Relaxed structures from a DFT study of AlHCl2 adsorbed on Al-terminated Al3Ta(110)

They can include metastable forms and reference structures, such as a clean host or a free molecule. Learned potentials proposed many of the starting structures, and made any amorphous part.

A slab (Al67Cl2HTa18), relaxed in rev-vdW-DF2 with the first 48 atoms held:
88
Lattice="10.8783 0 0 -2.7196 12.8247 0 0 0 25" pbc="T T F"
Al 1.36 2.138 6
Al 4.079 2.138 6
Al 6.799 2.138 6
Al 9.518 2.138 6
Al -1.36 6.412 6
Al 1.36 6.412 6
Al 4.079 6.412 6
Al 6.799 6.412 6
Al -1.36 10.687 6
Al 1.36 10.687 6
Al 4.079 10.687 6
Al 6.799 10.687 6
Al 0 0 7.36
Ta 2.72 0 7.36
Al 5.439 0 7.36
Ta 8.159 0 7.36
Ta 0 4.275 7.36
Al 2.72 4.275 7.36
Ta 5.439 4.275 7.36
Al 8.159 4.275 7.36
Al 0 8.55 7.36
Ta 2.72 8.55 7.36
Al 5.439 8.55 7.36
Ta 8.159 8.55 7.36
Al 1.36 2.138 8.72
Al 4.079 2.138 8.72
Al 6.799 2.138 8.72
Al 9.518 2.138 8.72
Al -1.36 6.412 8.72
Al 1.36 6.412 8.72
Al 4.079 6.412 8.72
Al 6.799 6.412 8.72
Al -1.36 10.687 8.72
Al 1.36 10.687 8.72
Al 4.079 10.687 8.72
Al 6.799 10.687 8.72
Ta 0 0 10.079
Al 2.72 0 10.079
Ta 5.439 0 10.079
Al 8.159 0 10.079
Al 0 4.275 10.079
Ta 2.72 4.275 10.079
Al 5.439 4.275 10.079
Ta 8.159 4.275 10.079
Ta 0 8.55 10.079
Al 2.72 8.55 10.079
Ta 5.439 8.55 10.079
Al 8.159 8.55 10.079
Al 1.36 2.143 11.4
Al 4.082 2.143 11.4
Al 6.799 2.133 11.425
Al 9.518 2.136 11.413
Al 1.359 6.415 11.414
Al 4.078 6.419 11.415
Al 6.799 6.409 11.419
Al 9.518 6.409 11.415
Al -1.359 10.685 11.415
Al 1.362 10.682 11.406
Al 4.078 10.686 11.421
Al 6.8 10.688 11.391
Ta 0.003 4.267 12.793
Ta 5.429 4.271 12.786
Ta 8.159 8.546 12.793
Ta 2.715 8.559 12.795
Ta 0.005 12.823 12.776
Ta 5.449 12.823 12.791
Al 0.018 0.016 12.964
Al 5.442 0.008 12.982
Al 2.717 4.292 12.995
Al -0.004 8.546 13.005
Al 5.437 8.558 13.037
Al 8.16 4.251 13.056
Al 1.382 2.146 14.025
Al 4.045 2.147 14.022
Al 1.344 10.683 14.033
Al 6.828 10.692 13.998
Al 9.573 2.131 14.1
Al 6.727 2.191 14.136
Al 1.361 6.415 14.053
Al 4.08 6.412 14.056
Al 6.795 6.406 14.056
Al 9.518 6.406 14.055
Al -1.354 10.694 14.055
Al 4.057 10.675 14.117
Al 7.894 0.251 15.447
H 6.801 1.601 15.795
Cl 9.562 1.254 16.57
Cl 4.253 11.418 16.635

A slab (Al67Cl2HTa18), relaxed in rev-vdW-DF2 with the first 48 atoms held:
88
Lattice="10.8783 0 0 -2.7196 12.8247 0 0 0 25" pbc="T T F"
Al 1.36 2.138 6
Al 4.079 2.138 6
Al 6.799 2.138 6
Al 9.518 2.138 6
Al -1.36 6.412 6
Al 1.36 6.412 6
Al 4.079 6.412 6
Al 6.799 6.412 6
Al -1.36 10.687 6
Al 1.36 10.687 6
Al 4.079 10.687 6
Al 6.799 10.687 6
Al 0 0 7.36
Ta 2.72 0 7.36
Al 5.439 0 7.36
Ta 8.159 0 7.36
Ta 0 4.275 7.36
Al 2.72 4.275 7.36
Ta 5.439 4.275 7.36
Al 8.159 4.275 7.36
Al 0 8.55 7.36
Ta 2.72 8.55 7.36
Al 5.439 8.55 7.36
Ta 8.159 8.55 7.36
Al 1.36 2.138 8.72
Al 4.079 2.138 8.72
Al 6.799 2.138 8.72
Al 9.518 2.138 8.72
Al -1.36 6.412 8.72
Al 1.36 6.412 8.72
Al 4.079 6.412 8.72
Al 6.799 6.412 8.72
Al -1.36 10.687 8.72
Al 1.36 10.687 8.72
Al 4.079 10.687 8.72
Al 6.799 10.687 8.72
Ta 0 0 10.079
Al 2.72 0 10.079
Ta 5.439 0 10.079
Al 8.159 0 10.079
Al 0 4.275 10.079
Ta 2.72 4.275 10.079
Al 5.439 4.275 10.079
Ta 8.159 4.275 10.079
Ta 0 8.55 10.079
Al 2.72 8.55 10.079
Ta 5.439 8.55 10.079
Al 8.159 8.55 10.079
Al 1.361 2.135 11.383
Al 4.079 2.136 11.433
Al 6.795 2.14 11.403
Al 9.516 2.139 11.412
Al -1.359 6.413 11.412
Al 1.36 6.417 11.419
Al 4.08 6.41 11.417
Al 6.8 6.41 11.412
Al -1.357 10.69 11.384
Al 1.36 10.69 11.433
Al 4.074 10.685 11.404
Al 6.795 10.684 11.41
Ta 2.703 0.001 12.826
Ta 8.148 -0.001 12.78
Ta 0.001 4.278 12.786
Ta 5.447 4.264 12.786
Ta 8.16 8.546 12.785
Ta 2.726 8.562 12.788
Al 5.431 0.001 13.007
Al 10.847 0 12.96
Al 2.727 4.268 13.027
Al 8.165 4.284 12.999
Al 5.445 8.537 13.002
Al 0.009 8.562 13.024
Al 1.312 2.152 13.982
Al 6.822 2.152 14.025
Al -1.409 10.672 13.982
Al 4.104 10.674 14.025
Al 9.506 2.137 14.055
Al -1.356 6.416 14.053
Al 1.367 6.422 14.06
Al 4.078 6.412 14.057
Al 6.793 6.4 14.05
Al 6.787 10.687 14.053
Al 4.112 2.167 14.157
Al 1.391 10.661 14.157
Al 2.619 0.002 15.597
Cl 3.935 1.766 16.483
Cl 1.216 11.063 16.482
H 1.359 0.001 16.582

A slab (Al67Cl2HTa18), relaxed in rev-vdW-DF2 with the first 48 atoms held:
88
Lattice="10.8783 0 0 -2.7196 12.8247 0 0 0 25" pbc="T T F"
Al 1.36 2.138 6
Al 4.079 2.138 6
Al 6.799 2.138 6
Al 9.518 2.138 6
Al -1.36 6.412 6
Al 1.36 6.412 6
Al 4.079 6.412 6
Al 6.799 6.412 6
Al -1.36 10.687 6
Al 1.36 10.687 6
Al 4.079 10.687 6
Al 6.799 10.687 6
Al 0 0 7.36
Ta 2.72 0 7.36
Al 5.439 0 7.36
Ta 8.159 0 7.36
Ta 0 4.275 7.36
Al 2.72 4.275 7.36
Ta 5.439 4.275 7.36
Al 8.159 4.275 7.36
Al 0 8.55 7.36
Ta 2.72 8.55 7.36
Al 5.439 8.55 7.36
Ta 8.159 8.55 7.36
Al 1.36 2.138 8.72
Al 4.079 2.138 8.72
Al 6.799 2.138 8.72
Al 9.518 2.138 8.72
Al -1.36 6.412 8.72
Al 1.36 6.412 8.72
Al 4.079 6.412 8.72
Al 6.799 6.412 8.72
Al -1.36 10.687 8.72
Al 1.36 10.687 8.72
Al 4.079 10.687 8.72
Al 6.799 10.687 8.72
Ta 0 0 10.079
Al 2.72 0 10.079
Ta 5.439 0 10.079
Al 8.159 0 10.079
Al 0 4.275 10.079
Ta 2.72 4.275 10.079
Al 5.439 4.275 10.079
Ta 8.159 4.275 10.079
Ta 0 8.55 10.079
Al 2.72 8.55 10.079
Ta 5.439 8.55 10.079
Al 8.159 8.55 10.079
Al 1.358 2.143 11.415
Al 4.079 2.134 11.419
Al 6.798 2.134 11.415
Al 9.517 2.14 11.414
Al -1.358 6.407 11.406
Al 1.358 6.411 11.421
Al 4.08 6.414 11.391
Al 6.799 6.41 11.415
Al -1.358 10.693 11.401
Al 1.359 10.683 11.425
Al 4.078 10.686 11.412
Al 6.798 10.692 11.4
Ta -0.006 4.284 12.795
Ta 5.438 4.271 12.793
Ta 2.729 8.549 12.791
Ta 8.162 8.548 12.776
Ta -0.011 12.821 12.786
Ta 5.44 12.817 12.793
Al -0.004 0.016 12.995
Al 2.716 4.283 13.037
Al 8.153 4.271 13.005
Al 0.001 8.557 12.982
Al 5.456 8.566 12.965
Al 2.72 12.8 13.055
Al 4.108 6.417 13.998
Al 9.501 6.408 14.033
Al -1.396 10.697 14.022
Al 6.82 10.695 14.025
Al 1.36 2.137 14.056
Al 4.074 2.131 14.056
Al 6.797 2.131 14.055
Al 9.519 2.14 14.052
Al 1.336 6.4 14.118
Al 6.803 6.419 14.055
Al 1.286 10.739 14.136
Al 4.133 10.681 14.097
Al 2.457 8.801 15.45
H 1.361 10.15 15.796
Cl 1.531 7.138 16.63
Cl 4.122 9.799 16.577

A slab (Al67Cl2HTa18), relaxed in rev-vdW-DF2 with the first 48 atoms held:
88
Lattice="10.8783 0 0 -2.7196 12.8247 0 0 0 25" pbc="T T F"
Al 1.36 2.138 6
Al 4.079 2.138 6
Al 6.799 2.138 6
Al 9.518 2.138 6
Al -1.36 6.412 6
Al 1.36 6.412 6
Al 4.079 6.412 6
Al 6.799 6.412 6
Al -1.36 10.687 6
Al 1.36 10.687 6
Al 4.079 10.687 6
Al 6.799 10.687 6
Al 0 0 7.36
Ta 2.72 0 7.36
Al 5.439 0 7.36
Ta 8.159 0 7.36
Ta 0 4.275 7.36
Al 2.72 4.275 7.36
Ta 5.439 4.275 7.36
Al 8.159 4.275 7.36
Al 0 8.55 7.36
Ta 2.72 8.55 7.36
Al 5.439 8.55 7.36
Ta 8.159 8.55 7.36
Al 1.36 2.138 8.72
Al 4.079 2.138 8.72
Al 6.799 2.138 8.72
Al 9.518 2.138 8.72
Al -1.36 6.412 8.72
Al 1.36 6.412 8.72
Al 4.079 6.412 8.72
Al 6.799 6.412 8.72
Al -1.36 10.687 8.72
Al 1.36 10.687 8.72
Al 4.079 10.687 8.72
Al 6.799 10.687 8.72
Ta 0 0 10.079
Al 2.72 0 10.079
Ta 5.439 0 10.079
Al 8.159 0 10.079
Al 0 4.275 10.079
Ta 2.72 4.275 10.079
Al 5.439 4.275 10.079
Ta 8.159 4.275 10.079
Ta 0 8.55 10.079
Al 2.72 8.55 10.079
Ta 5.439 8.55 10.079
Al 8.159 8.55 10.079
Al 1.36 2.139 11.416
Al 4.078 2.137 11.421
Al 6.798 2.136 11.415
Al 9.516 2.135 11.412
Al -1.359 6.407 11.4
Al 1.36 6.417 11.426
Al 4.079 6.413 11.411
Al 6.798 6.408 11.401
Al -1.357 10.692 11.408
Al 1.358 10.689 11.42
Al 4.079 10.686 11.391
Al 6.8 10.69 11.413
Ta 8.158 0.002 12.79
Ta -0.012 4.277 12.786
Ta 5.44 4.285 12.794
Ta 2.729 8.552 12.791
Ta 8.164 8.552 12.776
Ta -0.004 12.817 12.798
Al 10.874 0.003 13.004
Al 8.153 4.261 12.992
Al 0.002 8.541 12.982
Al 5.457 8.533 12.963
Al 2.716 12.817 13.037
Al 2.721 4.296 13.058
Al 9.52 2.144 14.049
Al 6.82 6.406 14.027
Al 9.484 6.401 14.022
Al -1.378 10.69 14.034
Al 4.11 10.683 13.998
Al 1.362 2.137 14.054
Al 4.077 2.137 14.061
Al 6.792 2.142 14.054
Al 1.286 6.357 14.137
Al 4.13 6.42 14.096
Al 1.339 10.699 14.115
Al 6.803 10.681 14.054
Al 2.454 8.298 15.449
H 1.358 6.95 15.797
Cl 4.119 7.3 16.577
Cl 1.528 9.96 16.631
